Relaxed point defects in Y3ScO6 (R-3)

Each is one defect in a periodic cell, named by the atoms that it adds and removes. Nearby atoms may have rearranged, and its site needn't be the most stable one. Unless it was free, the lattice is the bulk crystal's, which may come from another functional.

One Y vacancy (O48Sc8Y23, charge +1, atomic moments summing to 1.7 μB), loosely relaxed in r2SCAN:
79
Lattice="0 0 -10.9561 -9.4436 5.4522 -3.652 9.4436 5.4522 -3.652" pbc="T T T"
O 0.624 9.421 -16.906
Y -1.452 9.069 -15.992
O 2.881 8.421 -15.356
Sc 0.021 5.502 -14.591
O 3.978 4.429 -13.851
O -5.415 4.455 -13.785
O -1.111 9.426 -13.821
O 7.689 5.449 -13.489
O 0.661 3.937 -13.298
O -1.585 5.704 -13.255
O 1.043 6.759 -13.266
Y 5.624 5.944 -13.242
Y -3.813 6 -13.18
Y 2.408 8.535 -13.204
Sc -4.72 2.726 -12.755
Y -1.459 3.564 -12.492
Y 2.353 5.128 -12.353
Y -0.855 7.681 -12.362
Y -7.117 5.144 -12.326
O -5.693 6.892 -12.277
O 3.734 6.906 -12.265
O -3.089 7.96 -12.247
O 2.932 2.974 -11.718
O -3.492 4.209 -11.669
O 5.828 4.189 -11.697
O 0.764 9.197 -11.699
Sc -0.06 0.095 -10.866
Sc 4.667 8.18 -10.875
O -0.95 3.978 -10.209
O -0.724 7.203 -10.197
O -7.556 5.247 -10.146
O 1.836 5.186 -10.123
O 1.17 1.311 -9.745
Y 2.464 3.017 -9.649
O -4.1 6.661 -9.603
O 5.32 6.652 -9.633
O 3.105 8.417 -9.594
Y -3.262 4.609 -9.511
Y 6.179 4.562 -9.546
Y 0.884 8.83 -9.543
O -0.225 3.363 -9.174
Sc 0.016 5.675 -9.179
O -3.216 2.486 -8.698
Y -6.157 6.33 -8.669
Y 3.29 6.332 -8.664
Y -2.402 7.899 -8.671
O -0.993 9.628 -8.663
O -5.277 4.237 -8.633
O 4.092 4.251 -8.591
O -1.781 5.676 -8.091
O 1.123 6.943 -8.054
O 7.564 5.649 -8.048
Sc 4.713 2.725 -7.295
O -5.805 6.665 -6.503
O 3.593 6.714 -6.528
O -2.869 7.914 -6.533
O -0.657 1.754 -6.334
O 3.025 2.936 -6.03
O -3.705 4.023 -6.005
O 5.7 4.011 -5.948
Y -2.306 5.783 -5.892
Y 7.11 5.779 -5.89
Y 1.458 7.345 -5.878
Y 0.822 3.152 -5.659
Sc -0.018 0.019 -5.477
Sc -4.68 8.168 -5.484
Y -2.386 2.364 -5.077
Y 3.826 4.917 -5.055
Y -5.566 4.921 -4.984
O 1.605 5.234 -4.996
O -0.602 6.98 -4.967
O -1.032 4.168 -4.866
O -7.786 5.234 -4.923
O -3.954 6.46 -4.392
O 5.413 6.465 -4.442
O 1.17 1.467 -4.315
O -2.878 2.508 -2.893
Y 1.496 1.829 -2.169
O -0.61 1.538 -1.358

One Y vacancy (O48Sc8Y23, charge +3), loosely relaxed in r2SCAN:
79
Lattice="0 0 -10.9561 -9.4436 5.4522 -3.652 9.4436 5.4522 -3.652" pbc="T T T"
O 0.488 9.524 -16.844
Y -1.429 8.896 -15.938
O 2.859 8.379 -15.339
Sc 0.013 5.493 -14.591
O -5.45 4.406 -13.793
O 3.913 4.427 -13.82
O -1.113 9.358 -13.838
O 0.653 3.898 -13.358
O -1.613 5.689 -13.273
Y -3.841 5.976 -13.184
Y 5.439 6.076 -13.181
O 0.981 6.728 -13.232
Y 2.351 8.505 -13.152
Y -1.503 3.54 -12.629
Y -7.087 5.039 -12.251
Y 2.278 5.107 -12.322
O -5.767 6.858 -12.302
Y -0.904 7.651 -12.339
O -3.131 7.94 -12.278
O 3.63 6.851 -12.215
O 5.979 4.321 -11.849
O 2.93 2.951 -11.684
O -3.517 4.149 -11.715
O 0.711 9.175 -11.675
Sc 4.713 8.173 -10.953
Sc -4.731 8.143 -10.941
O -1.038 4.024 -10.371
O -7.581 5.199 -10.144
O -0.746 7.231 -10.142
O 1.786 5.154 -10.048
O -0.038 3.289 -9.739
O 5.3 6.624 -9.658
Y 2.546 3.067 -9.621
Y 6.173 4.555 -9.595
O -4.11 6.619 -9.629
O 3.069 8.425 -9.594
Y -3.293 4.464 -9.513
Y 0.888 8.79 -9.549
O 0.974 1.317 -9.449
O -0.358 1.735 -9.288
Sc 9.422 5.446 -9.147
Sc -0.039 5.698 -9.134
O -3.218 2.449 -8.677
Y -6.157 6.295 -8.678
Y 3.299 6.353 -8.671
Y -2.458 7.832 -8.666
O -5.357 4.228 -8.613
O 4.102 4.236 -8.626
O -1.048 9.65 -8.476
O -1.793 5.611 -8.084
O 7.55 5.594 -8.098
O 1.093 6.965 -8.042
O -5.81 6.68 -6.497
O 3.585 6.674 -6.511
O -2.862 7.9 -6.527
O -0.632 1.732 -6.363
O 3.011 2.932 -6.051
O -3.724 4.006 -5.997
O 5.696 3.972 -5.959
Y 7.074 5.743 -5.957
Y -2.329 5.722 -5.894
Y 1.472 7.31 -5.88
Y 0.813 3.132 -5.627
Sc 4.73 8.14 -5.458
Sc -4.684 8.175 -5.508
Y -2.4 2.327 -5.144
Y -5.542 4.894 -5.003
Y 3.81 4.88 -5.044
O 1.585 5.24 -5.017
O -0.601 6.935 -4.992
O -1.059 4.136 -4.834
O -7.808 5.258 -4.849
O 5.475 6.409 -4.405
O -3.959 6.478 -4.39
O 1.161 1.412 -4.32
O -2.928 2.421 -2.949
Y 1.513 1.856 -2.231
O -0.616 1.506 -1.329
Sc 0.035 0.043 -0.075

One Y vacancy (O48Sc8Y23, atomic moments summing to 0.9 μB), loosely relaxed in r2SCAN:
79
Lattice="0 0 -10.9561 -9.4436 5.4522 -3.652 9.4436 5.4522 -3.652" pbc="T T T"
O 0.626 9.416 -16.912
Y -1.461 9.074 -16.007
O 2.883 8.424 -15.354
Sc 0.017 5.513 -14.588
O 3.984 4.45 -13.841
O -5.418 4.461 -13.79
O -1.111 9.428 -13.83
O 7.681 5.41 -13.543
O 0.657 3.929 -13.318
O -1.593 5.703 -13.254
O 1.018 6.765 -13.268
Y -3.82 5.998 -13.174
Y 5.67 6.061 -13.203
Y 2.401 8.537 -13.192
Sc -4.716 2.733 -12.756
Y -1.466 3.557 -12.509
Y 2.356 5.135 -12.353
Y -0.861 7.682 -12.365
Y -7.127 5.146 -12.333
O -5.697 6.892 -12.264
O 3.657 6.893 -12.227
O -3.09 7.961 -12.24
O 2.94 2.989 -11.714
O -3.489 4.189 -11.669
O 5.842 4.213 -11.702
O 0.751 9.191 -11.706
Sc 4.713 8.172 -10.957
Sc -0.066 0.074 -10.886
O -0.919 3.952 -10.221
O -7.577 5.254 -10.16
O -0.716 7.187 -10.203
O 1.835 5.172 -10.105
O 1.175 1.31 -9.786
Y 2.465 3.017 -9.645
Y 6.175 4.568 -9.551
O 5.325 6.644 -9.628
O -4.097 6.656 -9.601
O 3.105 8.414 -9.568
Y 0.903 8.812 -9.551
Y -3.263 4.5 -9.472
O -0.24 3.339 -9.173
Sc 0.013 5.658 -9.173
Y -6.148 6.328 -8.664
Y 3.3 6.349 -8.679
Y -2.403 7.875 -8.684
O -0.986 9.615 -8.694
O -3.231 2.525 -8.644
O 4.095 4.244 -8.6
O -5.353 4.27 -8.595
O -1.771 5.663 -8.088
O 7.568 5.65 -8.056
O 1.116 6.931 -8.046
Sc 4.714 2.724 -7.279
O -5.803 6.687 -6.495
O 3.597 6.718 -6.529
O -2.868 7.902 -6.543
O -0.623 1.769 -6.33
O 3.023 2.957 -6.031
O -3.706 4.034 -5.993
O 5.702 4.014 -5.943
Y -2.315 5.777 -5.89
Y 7.111 5.775 -5.893
Y 1.464 7.342 -5.878
Y 0.834 3.153 -5.608
Sc -0.012 0.021 -5.48
Sc -4.674 8.198 -5.491
Y -2.39 2.367 -5.112
Y -5.562 4.91 -5.007
Y 3.841 4.93 -5.033
O 1.614 5.247 -4.977
O -0.601 6.98 -4.976
O -1.034 4.173 -4.861
O -7.792 5.225 -4.937
O -3.951 6.474 -4.379
O 5.424 6.487 -4.437
O 1.177 1.449 -4.292
O -2.881 2.507 -2.914
Y 1.503 1.827 -2.151
O -0.617 1.534 -1.364

One Y vacancy (O48Sc8Y23, charge +2, atomic moments summing to 2.5 μB), loosely relaxed in r2SCAN:
79
Lattice="0 0 -10.9561 -9.4436 5.4522 -3.652 9.4436 5.4522 -3.652" pbc="T T T"
O 0.62 9.426 -16.902
Sc 4.728 8.167 -16.403
Y -1.457 9.062 -15.974
O 2.885 8.42 -15.348
Sc 0.023 5.498 -14.584
Sc 9.317 5.479 -14.573
O 3.974 4.433 -13.843
O -5.406 4.451 -13.771
O -1.112 9.424 -13.817
O 7.704 5.469 -13.445
O 0.658 3.936 -13.273
O 1.043 6.757 -13.257
O -1.583 5.698 -13.247
Y -3.806 5.997 -13.176
Y 5.622 5.95 -13.238
Y 2.405 8.532 -13.195
Y -1.467 3.544 -12.53
Y 2.356 5.134 -12.351
Y -0.859 7.68 -12.366
Y -7.106 5.1 -12.318
O -5.714 6.887 -12.293
O 3.732 6.907 -12.256
O -3.093 7.959 -12.246
O 2.934 2.974 -11.715
O -3.458 4.188 -11.65
O 5.824 4.192 -11.698
O 0.755 9.215 -11.705
Sc 4.665 8.186 -10.87
O -7.556 5.244 -10.155
O -0.719 7.204 -10.191
O -0.89 3.86 -10.144
O 1.809 5.171 -10.091
O 1.152 1.316 -9.833
Y 2.535 3.047 -9.655
Y 6.18 4.568 -9.552
O -4.116 6.668 -9.6
O 5.314 6.657 -9.632
O 3.097 8.427 -9.592
Y 0.889 8.836 -9.557
Y -3.29 4.629 -9.501
O -0.083 3.376 -9.181
Sc 0.004 5.72 -9.13
O -3.207 2.505 -8.687
Y -6.172 6.334 -8.665
Y 3.294 6.346 -8.654
Y -2.423 7.901 -8.67
O -1.006 9.625 -8.688
O -5.281 4.24 -8.631
O 4.098 4.257 -8.598
O -1.791 5.674 -8.094
O 7.572 5.668 -8.079
O 1.117 6.972 -8.046
Sc 4.712 2.723 -7.294
O -5.823 6.663 -6.498
O 3.59 6.712 -6.521
O -2.869 7.921 -6.535
O -0.647 1.774 -6.398
O 3.022 2.937 -6.039
O -3.705 4.031 -6.003
O 5.693 4.01 -5.962
Y -2.307 5.787 -5.881
Y 7.088 5.78 -5.936
Y 1.454 7.342 -5.863
Y 0.821 3.162 -5.668
Sc -0.017 0.019 -5.494
Sc -4.679 8.168 -5.489
Y -2.378 2.372 -5.104
Y -5.552 4.923 -4.976
Y 3.823 4.913 -5.048
O 1.603 5.232 -4.99
O -0.602 6.978 -4.957
O -1.031 4.167 -4.859
O -7.784 5.245 -4.865
O -3.955 6.465 -4.385
O 5.423 6.458 -4.444
O 1.151 1.473 -4.322
O -2.89 2.507 -2.914
Y 1.489 1.832 -2.174
O -0.629 1.514 -1.381

One interstitial Sc atom (O48Sc9Y24, charge +1), relaxed in r2SCAN:
81
Lattice="0 0 -10.9561 -9.4436 5.4522 -3.652 9.4436 5.4522 -3.652" pbc="T T T"
O 0.582 9.454 -16.513
Y -1.659 8.836 -16.154
O 2.991 8.397 -15.421
O -1.099 9.434 -13.963
O 3.963 4.427 -13.862
O 1.02 6.725 -13.388
O 0.589 3.882 -13.329
O -1.577 5.703 -13.325
Y -3.759 6.032 -13.302
Y 2.409 8.496 -13.28
Y 5.583 5.985 -13.178
O 7.888 5.682 -12.861
Y -6.819 5.062 -12.502
Y -1.448 3.636 -12.372
Y 2.298 5.088 -12.387
O -5.64 6.909 -12.383
Y -0.826 7.633 -12.383
O 3.704 6.877 -12.323
O -3.045 7.982 -12.334
O -0.645 1.589 -11.857
O 5.768 4.126 -11.769
O -3.6 4.25 -11.79
O 0.82 9.079 -11.761
O 2.8 2.918 -11.689
Sc -0.002 0.008 -10.736
O -1.139 4.165 -10.269
O -7.616 5.249 -10.311
O 1.843 5.269 -10.211
O -0.732 7.308 -10.184
Y -3.34 4.647 -9.65
O -4.145 6.701 -9.673
O 5.304 6.668 -9.737
O 3.059 8.464 -9.676
Y 6.143 4.579 -9.626
Y 2.383 3.087 -9.526
Y 0.832 8.876 -9.521
O 0.968 1.242 -9.208
Sc 0.018 5.591 -9.161
Y -0.97 2.481 -8.851
O -3.158 2.579 -8.73
O -5.386 4.289 -8.685
O 4.094 4.269 -8.669
Y -6.193 6.385 -8.731
Y 3.248 6.38 -8.734
Y -2.421 7.846 -8.721
O -1.049 9.565 -8.208
O 0.68 3.856 -8.118
O -1.877 5.675 -8.139
O 7.442 5.665 -8.109
O 1.118 7.031 -8.036
Sc -0.002 0.007 -7.571
Sc -4.77 2.759 -7.361
Sc 4.764 2.761 -7.36
O -0.732 1.696 -6.658
O 3.632 6.685 -6.559
O -3.033 7.848 -6.617
O -5.958 6.629 -6.532
O 3.114 2.989 -6.084
Y 0.885 3.305 -5.975
O -3.726 3.977 -6.021
O 5.79 4.035 -6.025
Y -2.35 5.702 -5.999
Y 7.26 5.756 -5.869
Y 1.472 7.307 -5.874
Sc 4.824 8.104 -5.51
Y -2.428 2.361 -5.081
Y -5.579 4.898 -5.068
Y 3.892 4.912 -5.081
O -0.651 6.891 -5.079
O -1.017 4.108 -5.032
O 1.64 5.234 -5.016
Sc -0.002 0.01 -4.793
O -7.754 5.225 -4.554
O 1.177 1.639 -4.457
O -3.971 6.455 -4.487
O 5.521 6.431 -4.383
Sc -0.002 5.407 -3.708
O -5.275 4.367 -2.964
O -2.759 2.442 -2.881
Y 1.345 1.748 -2.217
Sc 4.597 2.685 -1.857

One interstitial Sc atom (O48Sc9Y24, charge -1, atomic moments summing to 1.5 μB), loosely relaxed in r2SCAN:
81
Lattice="0 0 -10.9561 -9.4436 5.4522 -3.652 9.4436 5.4522 -3.652" pbc="T T T"
Sc -0.027 10.881 -18.054
O 0.586 9.437 -16.533
Y -1.638 8.841 -16.032
O 2.987 8.381 -15.437
O 3.978 4.438 -13.878
O -1.124 9.396 -13.86
O -1.594 5.662 -13.364
O 1.036 6.687 -13.425
O 0.593 3.868 -13.331
Y -3.776 6.007 -13.309
Y 2.408 8.502 -13.271
Y 5.601 5.977 -13.195
O 7.872 5.692 -12.919
Y -6.852 5.047 -12.514
Y -1.437 3.613 -12.385
Y 2.304 5.073 -12.407
O -5.655 6.889 -12.393
Y -0.845 7.593 -12.393
O 3.714 6.86 -12.32
O -3.073 7.938 -12.318
O -0.634 1.577 -11.899
O -3.607 4.238 -11.791
O 0.779 8.936 -11.818
O 2.818 2.927 -11.693
O 5.766 4.158 -11.731
Sc 9.391 5.431 -11.252
Sc -4.7 8.176 -11
Sc 4.689 8.194 -11.016
O -1.144 4.164 -10.289
O -7.571 5.217 -10.291
O 1.843 5.268 -10.235
O -0.747 7.284 -10.186
Y -3.342 4.648 -9.65
O -4.153 6.691 -9.653
O 5.318 6.657 -9.722
O 3.088 8.433 -9.673
Y 6.16 4.568 -9.572
Y 0.858 8.936 -9.594
Y 2.381 3.072 -9.548
O 0.968 1.248 -9.249
Sc 0.017 5.598 -9.182
Y -0.967 2.459 -8.873
O -3.152 2.566 -8.747
O -5.349 4.26 -8.678
O 4.084 4.253 -8.661
Y -6.254 6.35 -8.687
Y 3.241 6.37 -8.746
Y -2.409 7.856 -8.719
Sc -9.355 5.424 -8.449
O -1.027 9.569 -8.301
O 0.685 3.851 -8.166
O -1.872 5.673 -8.136
O 7.483 5.681 -8.115
O 1.126 7.01 -8.046
O -0.79 1.748 -6.695
O 3.64 6.676 -6.576
O -3.009 7.883 -6.615
O -5.888 6.704 -6.533
O 3.107 2.987 -6.094
Y 0.873 3.304 -6.018
O -3.714 3.984 -6.036
O 5.791 4.03 -6.049
Y -2.348 5.729 -5.999
Y 7.282 5.753 -5.908
Y 1.465 7.304 -5.892
Sc 4.821 8.102 -5.528
Y -2.391 2.354 -5.105
O -1.02 4.128 -5.058
Y -5.597 4.91 -5.117
Y 3.895 4.904 -5.102
O -0.632 6.881 -5.082
O 1.651 5.227 -5.04
O 1.116 1.751 -4.486
O -7.726 5.228 -4.487
O -3.959 6.461 -4.485
O 5.519 6.429 -4.403
Sc 0.013 5.38 -3.722
O -5.281 4.36 -2.986
O -2.758 2.447 -2.894
Y 1.354 1.673 -2.256
Sc 4.625 2.705 -1.856

One interstitial Sc atom (O48Sc9Y24, charge -3), loosely relaxed in r2SCAN:
81
Lattice="0 0 -10.9561 -9.4436 5.4522 -3.652 9.4436 5.4522 -3.652" pbc="T T T"
O 0.634 9.401 -16.843
Y -1.642 9.096 -16.168
O 2.849 8.354 -15.436
Sc 0.716 8.566 -14.743
O -1.136 9.35 -13.981
O -5.418 4.436 -13.883
O 3.925 4.435 -13.896
O 0.641 3.885 -13.512
O -1.661 5.675 -13.534
O 1.048 6.892 -13.521
O 7.761 5.73 -13.313
Y -3.805 6.005 -13.263
Y 5.502 5.989 -13.189
Sc -4.712 2.732 -12.764
Sc 4.594 2.764 -12.784
Sc 0.007 10.784 -12.78
Y 2.438 8.518 -12.649
Y -7.002 5.122 -12.384
Y -1.333 3.754 -12.318
Y 2.089 5.186 -12.275
O -5.667 6.884 -12.272
O -3.033 7.906 -12.259
Y -0.783 7.414 -12.175
O 3.744 6.761 -12.097
O 2.764 2.92 -11.741
O 5.719 4.228 -11.719
O -3.557 4.275 -11.742
O 0.619 9.259 -11.491
Sc -4.664 8.185 -10.975
Sc 0.021 0.04 -10.897
O -7.591 5.029 -10.221
O -1.174 3.846 -10.123
O 2.011 5.1 -10.093
O -0.885 7.317 -10.009
O -4.113 6.669 -9.659
O 3.076 8.438 -9.733
O 1.042 1.262 -9.564
Y 6.265 4.534 -9.557
O 5.427 6.649 -9.606
Y 2.426 3.03 -9.535
Y -3.246 4.588 -9.546
Sc 0.027 5.47 -9.442
Y 0.814 8.732 -9.424
Y 3.339 6.306 -8.801
Y -0.882 2.167 -8.674
Y -6.177 6.324 -8.747
O -3.112 2.49 -8.636
O 4.193 4.22 -8.637
Y -2.474 7.849 -8.65
O -5.206 4.342 -8.488
O -1.065 9.64 -8.448
O 1.182 6.903 -8.205
O 0.752 3.674 -8.105
O -1.904 5.673 -8.058
O 7.593 5.661 -8.007
Sc -4.626 2.724 -7.267
O -5.888 6.692 -6.577
O 3.71 6.671 -6.63
O -0.75 1.666 -6.532
O -3.023 7.918 -6.543
Y 1.556 7.222 -6.097
O 3.115 2.941 -6.03
Y 0.872 3.239 -5.967
O 5.73 4.043 -5.976
O -3.689 4.01 -5.882
Y -2.328 5.792 -5.902
Y 7.127 5.831 -5.851
O -0.977 4.157 -5.089
Y -5.599 4.92 -5.096
Y 3.845 4.906 -5.078
O 1.639 5.225 -5.144
O -0.587 7.066 -5.052
Y -2.341 2.375 -4.997
O -7.815 5.241 -4.916
O 1.144 1.459 -4.492
O -4.067 6.497 -4.442
O 5.42 6.47 -4.406
Sc 0.026 5.491 -3.775
O -2.826 2.52 -2.852
Y 1.418 1.84 -2.321
O -0.586 1.561 -1.285

One interstitial Sc atom (O48Sc9Y24, charge -2, atomic moments summing to 2.3 μB), loosely relaxed in r2SCAN:
81
Lattice="0 0 -10.9561 -9.4436 5.4522 -3.652 9.4436 5.4522 -3.652" pbc="T T T"
O 0.58 9.419 -16.571
Y -1.617 8.852 -16.039
O 2.985 8.37 -15.423
Sc 9.423 5.445 -14.408
O 3.98 4.435 -13.884
O -1.14 9.367 -13.858
O -1.601 5.659 -13.354
O 1.03 6.684 -13.411
O 0.591 3.875 -13.332
Y -3.792 5.993 -13.303
Y 2.398 8.499 -13.266
Y 5.61 5.981 -13.203
O 7.866 5.684 -12.924
Y -1.433 3.603 -12.374
Y -6.878 5.07 -12.438
Y 2.307 5.065 -12.413
O -5.649 6.902 -12.396
Y -0.855 7.598 -12.399
O 3.711 6.856 -12.324
O -3.079 7.935 -12.322
O -0.641 1.561 -11.961
O -3.608 4.233 -11.785
O 0.771 8.941 -11.827
O 2.83 2.929 -11.697
O 5.76 4.161 -11.746
Sc -4.699 8.18 -11.005
Sc 4.686 8.191 -11.02
O -1.134 4.158 -10.286
O -7.56 5.227 -10.221
O 1.845 5.265 -10.242
O -0.754 7.274 -10.191
O -4.136 6.685 -9.661
O 5.309 6.659 -9.732
O 3.089 8.428 -9.676
Y 2.375 3.062 -9.555
Y -3.322 4.636 -9.644
Y 6.171 4.568 -9.598
Y 0.846 8.945 -9.604
O 0.981 1.256 -9.274
Sc 0.019 5.585 -9.189
Y -0.956 2.441 -8.778
Y 3.238 6.366 -8.752
O -3.161 2.561 -8.746
O -5.344 4.255 -8.684
O 4.088 4.256 -8.667
Y -6.234 6.348 -8.686
Y -2.402 7.855 -8.718
Sc -9.375 5.438 -8.481
O -1.033 9.571 -8.322
O 0.708 3.866 -8.142
O -1.867 5.665 -8.129
O 7.456 5.682 -8.131
O 1.125 7.001 -8.05
Sc -0.012 0.009 -7.626
O -0.767 1.765 -6.592
O 3.635 6.675 -6.58
O -3.006 7.876 -6.617
O -5.873 6.701 -6.531
O 3.115 2.991 -6.09
Y 0.878 3.309 -5.992
O -3.723 3.993 -6.046
O 5.787 4.023 -6.044
Y -2.352 5.731 -5.992
Y 7.296 5.748 -5.924
Y 1.461 7.318 -5.899
Sc 4.81 8.11 -5.533
Y -2.402 2.363 -5.103
Y -5.606 4.904 -5.105
Y 3.898 4.909 -5.102
O -0.633 6.877 -5.083
O -1.028 4.14 -5.04
O 1.653 5.238 -5.025
O -7.748 5.226 -4.56
O 1.149 1.748 -4.485
O -3.962 6.459 -4.478
O 5.515 6.431 -4.407
Sc 0.006 5.39 -3.716
O -5.296 4.353 -2.987
O -2.768 2.456 -2.896
Y 1.342 1.664 -2.27
Sc 4.63 2.704 -1.857

One interstitial Sc atom (O48Sc9Y24, atomic moments summing to 0.9 μB), relaxed in r2SCAN:
81
Lattice="0 0 -10.9561 -9.4436 5.4522 -3.652 9.4436 5.4522 -3.652" pbc="T T T"
O 0.575 9.437 -16.552
Y -1.642 8.847 -16.136
O 2.982 8.378 -15.397
Sc -9.425 5.458 -14.399
O -1.121 9.371 -13.95
O 3.966 4.426 -13.869
O 1.021 6.716 -13.383
O 0.585 3.889 -13.326
O -1.593 5.695 -13.333
Y -3.783 6.022 -13.293
Y 2.408 8.494 -13.25
Y 5.592 5.987 -13.185
O 7.875 5.683 -12.908
Y -1.448 3.631 -12.37
Y -6.841 5.082 -12.395
Y 2.302 5.084 -12.393
O -5.643 6.925 -12.374
Y -0.841 7.63 -12.394
O 3.708 6.871 -12.311
O -3.059 7.972 -12.328
O -0.642 1.586 -11.898
O 5.764 4.133 -11.772
O -3.606 4.249 -11.781
O 0.8 9.048 -11.765
O 2.807 2.922 -11.695
Sc -9.406 5.458 -11.261
O -1.137 4.156 -10.266
O -7.616 5.242 -10.199
O 1.842 5.269 -10.22
O -0.746 7.294 -10.184
O -4.138 6.702 -9.672
O 5.309 6.667 -9.733
O 3.061 8.458 -9.68
Y -3.332 4.642 -9.642
Y 6.167 4.576 -9.633
Y 2.385 3.083 -9.536
Y 0.823 8.884 -9.541
O 0.97 1.257 -9.238
Sc 0.017 5.586 -9.166
Y -0.959 2.466 -8.818
O -3.158 2.575 -8.728
O -5.369 4.286 -8.669
O 4.098 4.273 -8.672
Y -6.19 6.386 -8.727
Y 3.248 6.377 -8.74
Y -2.416 7.849 -8.718
O -1.046 9.565 -8.239
O 0.696 3.861 -8.12
O -1.875 5.67 -8.13
O 7.453 5.665 -8.116
O 1.119 7.023 -8.043
Sc -4.762 2.757 -7.354
Sc 4.765 2.77 -7.359
O -0.742 1.74 -6.625
O 3.63 6.689 -6.565
O -3.025 7.851 -6.612
O -5.946 6.632 -6.531
O 3.119 2.998 -6.081
Y 0.882 3.312 -5.972
O -3.728 3.982 -6.016
O 5.791 4.038 -6.021
Y -2.354 5.709 -5.989
Y 7.273 5.759 -5.881
Y 1.471 7.32 -5.882
Sc 4.81 8.116 -5.512
Y -2.416 2.361 -5.088
Y -5.593 4.895 -5.053
Y 3.892 4.923 -5.085
O -0.647 6.89 -5.084
O -1.021 4.123 -5.022
O 1.642 5.243 -5.012
Sc 0.017 0.009 -4.833
O -7.77 5.226 -4.626
O 1.184 1.665 -4.463
O -3.978 6.454 -4.478
O 5.516 6.437 -4.387
Sc -0.002 5.413 -3.706
O -5.3 4.365 -2.955
O -2.766 2.449 -2.883
Y 1.336 1.737 -2.239
Sc 4.601 2.686 -1.857

One Sc vacancy (O48Sc7Y24, charge -1), loosely relaxed in r2SCAN:
79
Lattice="0 0 -10.9561 -9.4436 5.4522 -3.652 9.4436 5.4522 -3.652" pbc="T T T"
O 0.639 9.242 -16.849
Sc -4.7 8.181 -16.43
Sc 4.658 8.206 -16.409
Y -1.373 9.131 -16.059
O 2.892 8.357 -15.368
Sc -0.023 5.426 -14.575
O -5.438 4.439 -13.844
O 3.98 4.42 -13.838
O -1.106 9.382 -13.825
O 0.545 3.824 -13.211
O -1.625 5.644 -13.193
Y -3.865 5.997 -13.197
Y 5.596 5.989 -13.199
O 0.98 6.714 -13.248
Y 2.367 8.513 -13.234
O 7.707 5.7 -13.077
Sc 0.004 10.898 -12.797
Y -7.258 5.142 -12.501
Y -1.506 3.611 -12.362
Y 2.312 5.081 -12.356
O -5.701 6.89 -12.283
O 3.676 6.869 -12.278
Y -0.86 7.668 -12.295
O -3.089 7.956 -12.253
O 2.898 2.934 -11.714
O -3.614 4.21 -11.714
O 5.787 4.171 -11.715
O 0.751 9.211 -11.691
Sc 4.696 8.16 -10.988
O -1.115 3.965 -10.227
O -7.63 5.215 -10.241
O 1.829 5.249 -10.203
O -0.771 7.374 -10.075
O 5.321 6.651 -9.67
Y 6.171 4.556 -9.61
O -4.108 6.65 -9.627
O 3.116 8.387 -9.634
O 1.061 1.424 -9.49
Y 2.389 3.079 -9.545
Y -3.273 4.543 -9.549
Y 0.938 8.892 -9.45
Sc 0.013 5.482 -9.104
Y -0.855 2.099 -8.769
O -0.808 10.353 -8.849
Y -6.207 6.31 -8.73
Y 3.255 6.341 -8.71
Y -2.479 7.79 -8.712
O -3.137 2.526 -8.648
O -5.372 4.235 -8.649
O 4.125 4.264 -8.599
O 7.533 5.688 -8.154
O -1.867 5.686 -8.095
O 1.121 6.977 -8.068
O 0.72 3.869 -8.027
Sc 4.701 2.722 -7.332
O -0.714 1.727 -6.55
O -5.769 6.719 -6.59
O -2.811 7.987 -6.564
O 3.63 6.651 -6.542
O -3.664 4.012 -6.064
Y 6.874 5.843 -6.062
O 3.087 2.947 -6
Y 0.862 3.256 -5.909
O 5.715 3.974 -5.937
Y -2.296 5.804 -5.911
Y 1.44 7.267 -5.884
Y -2.386 2.392 -5.125
Y -5.5 4.894 -5.064
O -7.583 5.227 -5.054
O -1.009 4.149 -4.955
Y 3.814 4.886 -5.016
O 1.618 5.181 -4.889
O -0.623 6.911 -4.928
O 1.132 1.465 -4.409
O -3.93 6.456 -4.418
O 5.412 6.478 -4.417
O -2.873 2.556 -2.92
Y 1.518 1.721 -2.195
O -0.611 0.959 -1.554

One Sc vacancy (O48Sc7Y24, charge +1, atomic moments summing to 3.4 μB), loosely relaxed in r2SCAN:
79
Lattice="0 0 -10.9561 -9.4436 5.4522 -3.652 9.4436 5.4522 -3.652" pbc="T T T"
O 0.622 9.382 -16.821
Y -1.456 9.048 -16.021
O 2.85 8.398 -15.4
O -5.448 4.443 -13.85
O 3.972 4.435 -13.844
O -1.121 9.408 -13.846
O 0.591 3.94 -13.272
O -1.63 5.687 -13.287
O 0.999 6.746 -13.293
O 7.808 5.671 -13.166
Y -3.854 6.016 -13.213
Y 5.548 6.002 -13.222
Y 2.38 8.524 -13.219
Y -7.114 5.128 -12.373
Y 2.312 5.126 -12.355
Y -0.875 7.654 -12.353
Y -1.474 3.645 -12.348
O -5.74 6.911 -12.296
O 3.705 6.888 -12.283
O -3.104 7.958 -12.276
O 2.874 2.96 -11.722
O -3.618 4.231 -11.727
O 5.842 4.237 -11.745
O 0.738 9.185 -11.724
O -1.125 3.972 -10.198
O -7.588 5.233 -10.195
O 1.852 5.249 -10.192
O -0.749 7.18 -10.173
Y 2.418 3.099 -9.57
Y -3.286 4.564 -9.561
Y 6.189 4.581 -9.565
O -4.112 6.653 -9.634
O 5.34 6.667 -9.64
O 3.113 8.425 -9.619
O 1.007 1.306 -9.525
Y 0.878 8.719 -9.547
Sc -0.002 5.454 -9.132
Y -0.879 2.185 -8.722
Y -6.191 6.322 -8.699
Y 3.28 6.341 -8.705
Y -2.422 7.81 -8.696
O -1.007 9.603 -8.743
O -3.114 2.482 -8.645
O -5.343 4.24 -8.623
O 4.109 4.254 -8.629
O 0.745 3.729 -8.093
O -1.856 5.659 -8.075
O 7.585 5.675 -8.071
O 1.121 6.938 -8.068
Sc -4.723 2.727 -7.307
Sc 4.721 2.727 -7.306
O -0.737 1.72 -6.544
O -5.846 6.671 -6.52
O 3.616 6.678 -6.541
O -2.877 7.948 -6.545
O 3.101 2.949 -5.987
O -3.706 4.019 -5.982
O 5.736 3.999 -5.968
Y 0.87 3.254 -5.915
Y -2.312 5.781 -5.91
Y 7.113 5.783 -5.893
Y 1.471 7.258 -5.918
Sc -0.001 0.002 -5.48
Y 3.85 4.896 -5.051
O -7.812 5.233 -5.1
Y -2.378 2.382 -5.048
O -1.001 4.162 -4.972
Y -5.55 4.907 -5.044
O 1.626 5.219 -4.979
O -0.593 6.968 -4.993
O 1.119 1.5 -4.419
O -3.973 6.471 -4.422
O 5.446 6.466 -4.416
Sc -0.001 5.454 -3.654
O -2.858 2.511 -2.869
Y 1.449 1.858 -2.241
Sc -4.724 2.727 -1.829
Sc 4.72 2.727 -1.827
O -0.625 1.528 -1.446
